Relaxed structures: C2/c LiTa3O8(110) on F-43m InP(110)

2 cells of LiTa3O8(110) on 3 of InP(110), with [1-10] along [1-1-2]; the film is strained by +1.5% and −2.9% in the plane and +0.7% along its normal. The learned potential PET-MAD placed the film on the substrate, for up to three pairs of terminations. DFT then relaxed up to 6 Å on each side of the interface, with the rest of the substrate held and the rest of the film rigid, and the same atoms of each slab alone.

The interface (33 In, 12 Li, 96 O, 33 P and 36 Ta atoms), relaxed in r2SCAN+rVV10:
210
Lattice="4.162 5.886 0 -8.3241 5.886 0 0 0 60.48" pbc="T T F"
P -2.083 4.235 7.422
P 2.079 4.235 7.422
P -2.083 10.121 7.422
In -4.165 5.468 8.083
In -0.003 5.468 8.083
In -4.165 11.354 8.083
In -2.078 2.93 9.642
In -6.24 8.816 9.642
In -2.078 8.816 9.642
P 0.002 1.466 9.742
P -4.16 7.352 9.742
P 0.002 7.352 9.742
P -2.08 4.383 11.776
P 2.082 4.383 11.776
In -4.16 5.865 11.836
In 0.002 5.865 11.836
P -2.08 10.269 11.776
In -4.16 11.752 11.836
P 0 1.472 13.882
In -2.081 2.943 13.882
In 2.081 2.943 13.882
P -4.162 7.357 13.882
P 0 7.357 13.882
In -2.081 8.829 13.882
In 0 0 15.963
P -6.243 4.414 15.963
P -2.081 4.415 15.963
P 2.081 4.415 15.963
In -4.162 5.886 15.963
In 0 5.886 15.963
P 0 1.472 18.044
In -2.081 2.943 18.044
In 2.081 2.943 18.044
P -4.162 7.357 18.044
P 0 7.357 18.044
In -2.081 8.829 18.044
In 0 0 20.125
P -6.243 4.414 20.125
P -2.081 4.415 20.125
P 2.081 4.415 20.125
In -4.162 5.886 20.125
In 0 5.886 20.125
P 0 1.472 22.206
In -2.081 2.943 22.206
In 2.081 2.943 22.206
P -4.162 7.357 22.206
P 0 7.357 22.206
In -2.081 8.829 22.206
P 2.11 4.471 24.232
In -0.042 5.854 24.245
P -2.107 4.364 24.307
In -8.262 5.902 24.303
In -4.153 5.888 24.287
P -2.058 10.266 24.343
P -0.051 7.273 26.339
In -6.201 8.863 26.269
P 0.062 1.513 26.368
In -2.111 2.839 26.379
P -4.125 7.385 26.4
In -2.052 8.893 26.541
In -4.163 5.49 28.07
P 2.256 4.721 28.18
In -0.227 5.523 28.177
P -2.196 4.024 28.613
In -8.036 6.192 28.642
P -2.086 10.202 28.757
O 2.573 3.772 29.535
O -0.878 6.834 29.808
O -3.716 7.001 30.896
O 0.321 4.095 30.987
Ta 2.142 3.822 31.323
Ta -1.855 6.823 31.287
Li -4.061 4 31.467
Li 0.108 0.99 31.62
O -6.383 7.766 31.623
O -2.23 4.866 31.697
O 2.381 5.749 31.706
O -1.644 8.69 31.797
O -4.371 9.249 32.295
O -1.198 2.294 32.4
O -5.345 5.289 32.376
O -0.248 6.263 32.496
Ta -4.817 7.102 32.522
Ta -0.766 4.131 32.615
Ta -2.648 9.966 32.803
Ta 1.501 6.984 32.871
O -3.591 2.777 33.425
O 1.197 3.89 33.408
O -7.798 5.716 33.434
O -2.969 6.839 33.433
O -5.555 7.586 34.274
O -1.415 4.578 34.375
O 2.111 6.38 34.504
O -2.058 9.391 34.486
Ta 1.845 3.183 35.121
Ta -2.326 6.142 35.127
Ta -0.072 0.266 35.212
Ta -4.245 3.216 35.197
O 0.175 2.122 35.263
O -3.992 5.067 35.269
O -0.558 7.023 35.344
O -4.722 9.962 35.353
O 0.861 4.603 36.092
O -3.301 7.546 36.092
O -2.781 2.555 36.177
O -6.943 5.498 36.177
Li -0.993 3.48 36.441
Li -5.155 6.423 36.441
Ta 1.131 6.469 36.489
Ta -3.031 9.412 36.489
O 2.954 6.227 36.901
O -1.208 9.17 36.901
O -1.934 5.319 36.996
O -6.096 8.262 36.996
O 0.405 6.662 38.192
O -3.756 9.605 38.192
O -0.321 2.808 38.288
O -4.483 5.751 38.288
Ta 1.501 2.567 38.7
Ta -2.661 5.51 38.7
Li 3.625 5.561 38.752
Li -0.537 8.504 38.752
O -2.908 3.537 39.01
O -7.07 6.48 39.01
O 1.772 4.432 39.096
O -2.39 7.375 39.096
O -0.97 4.963 39.817
O -5.132 7.906 39.817
O 2.43 6.906 39.9
O -1.732 9.849 39.9
Ta -1.431 2.867 39.998
Ta -5.593 5.81 39.998
Ta 0.767 5.841 40.029
Ta -3.395 8.784 40.029
O 0.504 2.623 40.732
O -3.658 5.566 40.732
O -0.149 7.41 40.798
O -4.311 10.353 40.798
O -2.149 3.345 41.71
O -6.311 6.288 41.71
O 1.356 5.188 41.777
O -2.806 8.131 41.777
Ta 1.097 1.97 42.477
Ta -3.065 4.913 42.477
Ta 3.291 4.945 42.51
Ta -0.871 7.888 42.51
O -0.568 0.904 42.608
O -4.73 3.847 42.608
O -1.331 5.791 42.691
O -5.493 8.734 42.691
O 0.089 3.378 43.411
O -4.073 6.321 43.411
O 0.609 7.216 43.496
O -3.553 10.159 43.496
Li -1.765 2.255 43.76
Li -5.927 5.198 43.76
Ta 0.359 5.244 43.808
Ta -3.803 8.187 43.808
O 2.182 5.002 44.219
O -1.98 7.945 44.219
O -2.706 4.094 44.315
O -6.868 7.037 44.315
O -0.367 5.437 45.511
O -4.529 8.38 45.511
O -1.093 1.583 45.607
O -5.255 4.526 45.607
Ta 0.729 1.342 46.019
Ta -3.433 4.285 46.019
Li 2.853 4.336 46.07
Li -1.309 7.279 46.07
O 0.482 8.198 46.329
O -3.68 11.141 46.329
O 1 3.207 46.414
O -3.162 6.15 46.414
O -1.756 3.724 47.176
O 1.686 5.681 47.237
O -5.917 6.667 47.176
O -2.476 8.624 47.237
Ta -2.233 1.64 47.289
Ta -6.395 4.583 47.289
Ta 0.016 4.599 47.441
Ta -4.146 7.543 47.441
O -0.257 1.41 47.998
O -4.419 4.353 47.998
O -0.871 6.105 48.244
O -5.033 9.048 48.244
O -2.858 2.056 49.084
O 0.711 3.86 49.058
O -7.02 4.999 49.084
O -3.451 6.803 49.058
Ta 0.352 0.806 49.64
Ta -3.81 3.749 49.64
Ta -1.598 6.554 50.037
Ta -5.76 9.497 50.037
O 3.09 5.443 50.115
O -1.072 8.386 50.115
O -2.089 4.412 50.161
O -6.252 7.355 50.161
Li 1.681 6.7 50.684
Li -2.481 9.643 50.684
O -0.606 1.963 50.793
O -4.768 4.906 50.793
O -0.099 5.855 50.95
O -4.261 8.798 50.95
Ta -0.437 3.877 51.365
Ta -4.599 6.82 51.365
O 1.46 3.712 51.584
O -2.702 6.655 51.584
O -1.166 3.821 52.919
O -5.328 6.763 52.919

The strained slab of C2/c LiTa3O8(110) alone (12 Li, 96 O and 36 Ta atoms), relaxed in r2SCAN+rVV10:
144
Lattice="4.162 5.886 0 -8.3241 5.886 0 0 0 38.4" pbc="T T F"
O -1.058 6.82 7.531
O -5.22 9.762 7.531
O 0.497 4.045 8.875
O -3.665 6.989 8.875
Ta 2.39 3.86 9.089
Ta -1.772 6.804 9.089
O -2.1 4.83 9.528
O -6.262 7.773 9.528
Li 0.284 1.048 9.75
Li -3.88 3.99 9.748
O 2.582 5.78 9.654
O -1.58 8.723 9.653
O -0.1 6.279 10.292
O -4.262 9.222 10.292
O -1.108 2.305 10.355
Ta -0.594 4.14 10.44
O -5.27 5.248 10.355
Ta -4.756 7.083 10.441
Ta 1.625 6.943 10.799
Ta -2.537 9.886 10.799
O -3.495 2.746 11.377
O 1.254 3.89 11.406
O -7.657 5.689 11.377
O -2.908 6.833 11.406
O -1.321 4.595 12.223
O -5.483 7.538 12.223
O 2.215 6.343 12.448
O -1.947 9.286 12.448
Ta 1.935 3.143 13.035
Ta -2.227 6.086 13.035
Ta 0.028 0.213 13.164
O 0.27 2.064 13.22
Ta -4.134 3.156 13.164
O -3.892 5.007 13.22
O -0.454 6.972 13.291
O -4.616 9.915 13.291
O 0.962 4.547 14.045
O -3.2 7.49 14.045
O -2.681 2.498 14.13
O -6.843 5.441 14.13
Li -0.893 3.424 14.395
Li -5.055 6.367 14.395
Ta 1.232 6.413 14.442
Ta -2.93 9.356 14.442
O -1.834 5.262 14.95
O 3.054 6.17 14.854
O -5.996 8.205 14.95
O -1.108 9.113 14.854
O 0.506 6.605 16.145
O -3.656 9.548 16.145
O -0.221 2.752 16.241
O -4.383 5.695 16.241
Ta 1.602 2.51 16.653
Ta -2.56 5.453 16.653
Li 3.725 5.504 16.705
Li -0.437 8.447 16.705
O -2.808 3.48 16.963
O 1.872 4.376 17.049
O -6.97 6.423 16.963
O -2.29 7.319 17.049
O -0.869 4.907 17.77
O -5.031 7.85 17.77
O 2.531 6.849 17.853
O -1.631 9.792 17.853
Ta -1.33 2.811 17.951
Ta -5.493 5.754 17.951
Ta 0.867 5.785 17.983
Ta -3.295 8.728 17.983
O 0.604 2.566 18.685
O -3.558 5.509 18.685
O -0.048 7.353 18.751
O -4.21 10.296 18.751
O -2.049 3.289 19.663
O 1.456 5.132 19.73
O -6.211 6.232 19.663
O -2.706 8.075 19.73
Ta 1.197 1.913 20.43
Ta -2.965 4.856 20.43
Ta 3.391 4.889 20.463
Ta -0.77 7.832 20.463
O -0.467 0.847 20.561
O -4.629 3.79 20.561
O -1.23 5.735 20.645
O -5.392 8.678 20.645
O 0.19 3.322 21.364
O -3.972 6.265 21.364
O 0.709 7.16 21.449
O -3.453 10.103 21.449
Li -1.665 2.199 21.713
Li -5.827 5.142 21.713
Ta 0.46 5.188 21.761
Ta -3.702 8.131 21.761
O 2.282 4.945 22.172
O -1.88 7.888 22.172
O -2.606 4.037 22.268
O -6.768 6.98 22.268
O -0.266 5.38 23.464
O -4.428 8.323 23.464
O -0.993 1.527 23.56
O -5.155 4.47 23.56
Ta 0.83 1.285 23.972
Ta -3.332 4.228 23.972
Li 2.953 4.279 24.023
Li -1.209 7.222 24.023
O 0.582 8.142 24.282
O -3.58 11.085 24.282
O 1.1 3.151 24.368
O -3.062 6.094 24.368
O -1.655 3.667 25.13
O -5.817 6.61 25.13
Ta -2.133 1.584 25.243
Ta -6.295 4.527 25.243
O 1.787 5.624 25.19
O -2.375 8.567 25.19
Ta 0.116 4.543 25.394
Ta -4.046 7.486 25.394
O -0.157 1.354 25.951
O -4.319 4.297 25.951
O -0.771 6.048 26.197
O -4.933 8.991 26.197
O -2.757 2 27.037
O 0.811 3.804 27.011
O -6.92 4.943 27.037
O -3.351 6.747 27.011
Ta 0.453 0.75 27.594
Ta -3.709 3.693 27.594
Ta -1.498 6.497 27.99
Ta -5.66 9.44 27.99
O -1.989 4.355 28.114
O 3.19 5.387 28.068
O -6.151 7.298 28.114
O -0.972 8.33 28.068
Li 1.781 6.644 28.637
Li -2.381 9.587 28.637
O -0.506 1.907 28.746
O -4.668 4.85 28.746
O 0.002 5.798 28.903
O -4.16 8.742 28.903
Ta -0.337 3.82 29.318
Ta -4.499 6.763 29.318
O 1.56 3.656 29.537
O -2.602 6.599 29.537
O -1.066 3.764 30.872
O -5.228 6.707 30.872

The interface (33 In, 12 Li, 96 O, 33 P and 36 Ta atoms), relaxed in r2SCAN+rVV10:
210
Lattice="4.162 5.886 0 -8.3241 5.886 0 0 0 60.48" pbc="T T F"
P -2.083 4.235 7.134
P 2.079 4.235 7.134
P -2.083 10.121 7.134
In -4.165 5.468 7.795
In -0.003 5.468 7.795
In -4.165 11.354 7.795
In -2.078 2.93 9.354
In -6.24 8.816 9.354
In -2.078 8.816 9.354
P 0.002 1.466 9.454
P -4.16 7.352 9.454
P 0.002 7.352 9.454
P -2.08 4.383 11.488
P 2.082 4.383 11.488
In -4.16 5.865 11.548
In 0.002 5.865 11.548
P -2.08 10.269 11.488
In -4.16 11.752 11.548
P 0 1.472 13.594
In -2.081 2.943 13.594
In 2.081 2.943 13.594
P -4.162 7.357 13.594
P 0 7.357 13.594
In -2.081 8.829 13.594
In 0 0 15.675
P -6.243 4.414 15.675
P -2.081 4.415 15.675
P 2.081 4.415 15.675
In -4.162 5.886 15.675
In 0 5.886 15.675
P 0 1.472 17.756
In -2.081 2.943 17.756
In 2.081 2.943 17.756
P -4.162 7.357 17.756
P 0 7.357 17.756
In -2.081 8.829 17.756
In 0 0 19.837
P -6.243 4.414 19.837
P -2.081 4.415 19.837
P 2.081 4.415 19.837
In -4.162 5.886 19.837
In 0 5.886 19.837
P 0 1.472 21.918
In -2.081 2.943 21.918
In 2.081 2.943 21.918
P -4.162 7.357 21.918
P 0 7.357 21.918
In -2.081 8.829 21.918
P -2.109 4.448 23.966
In -4.212 5.905 24.021
In 0.018 5.862 23.966
In 4.154 5.885 23.997
P -2.105 10.28 23.975
P 2.093 4.375 24.059
P 0.02 1.535 26.039
In -2.067 2.958 26.017
P -0.019 7.394 26.028
In -2.185 8.76 26.011
P -4.217 7.267 26.193
In 2.118 3.002 26.265
In 0.047 5.528 27.698
In -4.204 5.39 27.981
In 4.067 5.826 27.982
P -2.272 10.168 28.06
P -2.006 4.217 28.218
P 2.082 4.342 28.481
O -0.052 1.363 29.871
Li -1.724 2.362 29.858
O -4.259 4.904 30.305
Li -1.961 9.897 30.34
O -2.997 2.357 31.329
O -7.182 5.145 31.394
Ta 0.358 0.952 31.595
Ta -3.79 4.06 31.814
O 2.777 6.046 32.03
O -1.423 9.037 32.024
O -6.232 7.6 32.075
O -2.04 4.766 32.18
O -0.633 2.488 32.674
O 0.142 6.043 32.843
O -4.092 8.992 32.912
O -4.881 5.371 32.99
Ta 1.62 7.169 32.959
Ta -2.582 10.071 33.115
Ta -0.559 4.33 33.3
Ta -4.828 7.283 33.309
O -3.442 2.979 33.865
O -7.595 5.899 33.881
O 1.248 3.911 33.973
O -2.976 6.868 33.973
O 2.308 6.671 34.709
O -1.917 9.511 34.821
O -1.381 4.632 34.95
O -5.591 7.585 34.971
Ta -0.159 0.379 35.576
Ta -4.305 3.297 35.589
Ta 1.887 3.476 35.694
Ta -2.29 6.415 35.661
O -0.611 7.264 35.728
O -4.778 10.231 35.74
O 0.076 2.317 35.848
O -4.087 5.242 35.854
O -2.677 2.851 36.57
O -6.839 5.794 36.57
O 0.768 4.62 36.655
O -3.394 7.563 36.655
Li 1.044 6.614 36.92
Li -3.118 9.557 36.92
Ta -1.008 3.728 36.967
Ta -5.17 6.671 36.967
O -1.844 5.365 37.379
O -6.006 8.308 37.379
O 3.091 6.34 37.475
O -1.071 9.283 37.475
O -0.584 3.107 38.67
O -4.746 6.05 38.67
O 0.187 7.024 38.766
O -3.975 9.967 38.766
Li 1.466 2.833 39.23
Ta 3.514 5.719 39.178
Li -2.696 5.776 39.23
Ta -0.648 8.662 39.178
O 1.736 4.828 39.488
O -2.426 7.771 39.488
O -3.142 3.653 39.574
O -7.304 6.596 39.574
O -1.727 1.245 40.295
O -5.889 4.188 40.295
O -1.029 5.098 40.378
O -5.191 8.041 40.378
Ta -1.478 3.175 40.508
Ta 0.613 5.997 40.477
Ta -5.64 6.117 40.508
Ta -3.55 8.94 40.477
O -0.263 7.74 41.21
O -4.425 10.683 41.21
O 0.306 2.834 41.276
O -3.856 5.777 41.276
O 1.302 5.479 42.188
O -2.86 8.422 42.188
O -2.29 3.512 42.255
O -6.453 6.455 42.255
Ta 0.997 2.313 42.988
Ta 3.085 5.138 42.955
Ta -3.165 5.256 42.988
Ta -1.077 8.081 42.955
O -1.527 6.157 43.086
O -5.689 9.1 43.086
O -0.826 1.18 43.17
O -4.988 4.123 43.17
O 0.587 7.601 43.889
O -3.574 10.544 43.889
O -0.129 3.484 43.974
O -4.291 6.427 43.974
Li 0.147 5.478 44.239
Li -4.015 8.421 44.239
Ta -1.905 2.591 44.286
Ta -6.067 5.534 44.286
O -2.741 4.229 44.698
O -6.903 7.172 44.698
O 2.194 5.204 44.793
O -1.968 8.147 44.793
O -1.482 1.971 45.989
O -5.644 4.914 45.989
O -0.71 5.888 46.085
O -4.872 8.831 46.085
Li 0.569 1.696 46.548
Li -3.593 4.639 46.548
Ta 2.616 4.582 46.497
Ta -1.546 7.525 46.497
O 0.839 3.692 46.807
O -3.323 6.635 46.807
O 0.123 8.402 46.893
O -4.039 11.345 46.893
O 1.537 5.996 47.623
O -2.625 8.939 47.623
O -1.949 3.969 47.719
O -6.111 6.912 47.719
Ta -0.284 4.825 47.782
Ta -4.446 7.768 47.782
Ta -2.417 2.048 47.897
Ta -6.579 4.991 47.897
O -1.139 6.613 48.489
O -5.301 9.556 48.489
O -0.682 1.713 48.729
O -4.844 4.656 48.729
O 0.378 4.391 49.489
O -3.783 7.335 49.489
O -3.29 2.419 49.596
O -7.452 5.362 49.596
Ta 2.22 3.983 50.141
Ta -1.942 6.926 50.141
Ta 0.005 1.159 50.447
Ta -4.157 4.103 50.447
O 1.488 2.278 50.588
O -2.674 5.221 50.588
O 2.27 5.854 50.626
O -1.892 8.796 50.626
O -0.533 6.534 51.348
O -4.695 9.477 51.348
O -1.125 2.183 51.558
O -5.287 5.126 51.558
Ta 1.223 7.239 51.797
Ta -2.939 10.182 51.797
O -3.692 3.088 52.124
O -7.854 6.031 52.124
Li -0.682 0.972 53.306
Li -4.844 3.915 53.306
O 1.638 6.614 53.402
O -2.524 9.557 53.402

The strained slab of C2/c LiTa3O8(110) alone (12 Li, 96 O and 36 Ta atoms), relaxed in r2SCAN+rVV10:
144
Lattice="4.162 5.886 0 -8.3241 5.886 0 0 0 38.4" pbc="T T F"
O -0.042 1.713 7.535
O -4.204 4.657 7.535
Li -1.895 1.438 7.606
Li -6.056 4.385 7.604
O -3.036 2.299 8.802
O -7.198 5.242 8.802
Ta 0.37 1.085 9.14
Ta -3.791 4.028 9.14
O 2.717 6.141 9.383
O -1.444 9.084 9.383
O -2.04 4.744 9.585
O -6.203 7.687 9.585
O -0.682 2.477 10.306
O -4.844 5.42 10.305
O -4.053 9.004 10.35
O 0.108 6.061 10.351
Ta 1.595 7.177 10.49
Ta -2.567 10.12 10.49
Ta -0.621 4.354 10.781
Ta -4.783 7.297 10.78
O -3.445 2.971 11.336
O -7.607 5.913 11.336
O 1.214 3.934 11.441
O -2.948 6.877 11.441
O 2.281 6.622 12.204
O -1.881 9.565 12.204
O -1.42 4.649 12.433
O -5.582 7.592 12.433
Ta -0.157 0.372 13.046
Ta -4.319 3.315 13.046
Ta 1.867 3.485 13.146
Ta -2.295 6.428 13.146
O -0.624 7.286 13.206
O -4.786 10.229 13.206
O 0.063 2.318 13.315
O -4.099 5.261 13.315
O -2.687 2.862 14.04
O -6.849 5.805 14.04
O 0.758 4.631 14.125
O -3.404 7.574 14.125
Ta -1.018 3.739 14.437
Li 1.034 6.625 14.389
Ta -5.18 6.682 14.437
Li -3.128 9.568 14.389
O -1.854 5.376 14.848
O -6.016 8.319 14.848
O 3.081 6.351 14.944
O -1.081 9.294 14.944
O -0.594 3.118 16.14
O -4.757 6.061 16.14
O 0.177 7.035 16.236
O -3.985 9.978 16.236
Ta 3.503 5.73 16.647
Ta -0.659 8.673 16.647
Li 1.456 2.844 16.699
Li -2.706 5.787 16.699
O -3.152 3.664 17.043
O 1.726 4.839 16.957
O -7.314 6.607 17.043
O -2.436 7.782 16.957
O -1.737 1.256 17.764
O -5.899 4.199 17.764
O -1.04 5.109 17.848
O -5.202 8.052 17.848
Ta 0.602 6.008 17.946
Ta -3.56 8.951 17.946
Ta -1.488 3.186 17.977
Ta -5.65 6.128 17.977
O 0.296 2.845 18.746
O -3.867 5.788 18.746
O -0.273 7.751 18.68
O -4.435 10.694 18.68
O -2.301 3.523 19.724
O 1.292 5.49 19.657
O -6.463 6.466 19.724
O -2.87 8.433 19.657
Ta 3.075 5.149 20.425
Ta -1.087 8.092 20.425
Ta 0.987 2.324 20.457
Ta -3.175 5.267 20.457
O -0.837 1.191 20.639
O -4.999 4.134 20.639
O -1.537 6.168 20.556
O -5.699 9.111 20.556
O -0.14 3.495 21.443
O -4.302 6.438 21.443
O 0.577 7.612 21.359
O -3.585 10.555 21.359
Li 0.136 5.489 21.708
Li -4.026 8.432 21.708
Ta -1.915 2.602 21.756
Ta -6.077 5.545 21.756
O -2.752 4.24 22.167
O -6.914 7.183 22.167
O 2.183 5.215 22.263
O -1.978 8.158 22.263
O -1.492 1.982 23.459
O -5.654 4.925 23.459
O -0.721 5.899 23.554
O -4.883 8.841 23.554
Li 0.559 1.707 24.018
Ta 2.606 4.593 23.966
Li -3.603 4.65 24.018
Ta -1.556 7.536 23.966
O 0.828 3.703 24.276
O -3.334 6.646 24.276
O 0.113 8.413 24.362
O -4.049 11.356 24.362
O 1.527 6.007 25.093
O -2.635 8.95 25.093
O -1.96 3.98 25.189
O -6.122 6.923 25.189
Ta -0.294 4.836 25.251
Ta -4.456 7.779 25.251
Ta -2.427 2.059 25.366
Ta -6.589 5.002 25.366
O -1.15 6.624 25.958
O -5.312 9.567 25.958
O -0.692 1.724 26.198
O -4.854 4.667 26.198
O 0.368 4.402 26.959
O -3.794 7.346 26.959
O -3.3 2.43 27.065
O -7.462 5.373 27.065
Ta 2.21 3.994 27.61
Ta -1.952 6.937 27.61
Ta -0.005 1.171 27.917
Ta -4.167 4.114 27.917
O 1.478 2.289 28.057
O -2.684 5.232 28.057
O 2.26 5.864 28.096
O -1.902 8.807 28.096
O -0.543 6.545 28.817
O -4.705 9.488 28.817
O -1.135 2.194 29.027
O -5.297 5.137 29.027
Ta 1.213 7.25 29.267
Ta -2.949 10.193 29.267
O -3.702 3.099 29.593
O -7.864 6.042 29.593
Li -0.692 0.983 30.776
Li -4.854 3.926 30.776
O 1.628 6.625 30.871
O -2.534 9.568 30.871
